Relaxed crystal structures

KCd6(P3O10)(P2O7)2 (P21/m), relaxed in r2SCAN:
{"group": "P2_1/m", "cell": {"a": 5.512, "b": 27.179, "c": 6.8, "beta": 107.15}, "sites": [["K", "2e", 0.2128, 0.25, 0.1311], ["Cd", "4f", 0.2843, 0.0991, 0.4193], ["Cd", "4f", 0.3182, 0.5431, 0.8125], ["Cd", "4f", 0.3929, 0.6831, 0.208], ["P", "2e", 0.0276, 0.25, 0.6025], ["P", "4f", 0.1733, 0.1088, 0.8923], ["P", "4f", 0.2105, 0.5249, 0.2909], ["P", "4f", 0.257, 0.6697, 0.679], ["O", "2e", 0.3053, 0.25, 0.723], ["O", "2e", 0.8435, 0.25, 0.7284], ["O", "4f", 0.0154, 0.704, 0.5454], ["O", "4f", 0.0148, 0.6479, 0.1006], ["O", "4f", 0.0359, 0.0576, 0.8092], ["O", "4f", 0.0918, 0.0239, 0.3258], ["O", "4f", 0.125, 0.6215, 0.693], ["O", "4f", 0.3279, 0.1209, 0.7443], ["O", "4f", 0.35, 0.096, 0.1045], ["O", "4f", 0.3642, 0.5205, 0.1385], ["O", "4f", 0.3631, 0.5491, 0.49], ["O", "4f", 0.366, 0.6966, 0.8791], ["O", "4f", 0.4437, 0.6678, 0.5518]]}

K3Lu(PO4)2 (P-3m1), relaxed in r2SCAN:
{"group": "P-3m1", "cell": {"a": 5.602, "c": 7.539}, "sites": [["K", "1a", 0, 0, 0], ["K", "2d", "1/3", "2/3", 0.2805], ["Lu", "1b", 0, 0, 0.5], ["P", "2d", "1/3", "2/3", 0.7437], ["O", "2d", "1/3", "2/3", 0.9428], ["O", "6i", 0.1838, 0.8162, 0.6688]]}

K2Lu3O(PO4)3 (P63/m), relaxed in r2SCAN:
{"group": "P6_3/m", "cell": {"a": 9.371, "c": 6.919}, "sites": [["K", "4f", "1/3", "2/3", -0.0055], ["Lu", "6h", 0.2343, 0.9987, 0.25], ["P", "6h", 0.3763, 0.3626, 0.25], ["O", "6h", 0.2663, 0.4382, 0.25], ["O", "6h", 0.559, 0.4915, 0.25], ["O", "12i", 0.3292, 0.2421, 0.0744], ["O", "2a", 0, 0, 0.25]]}
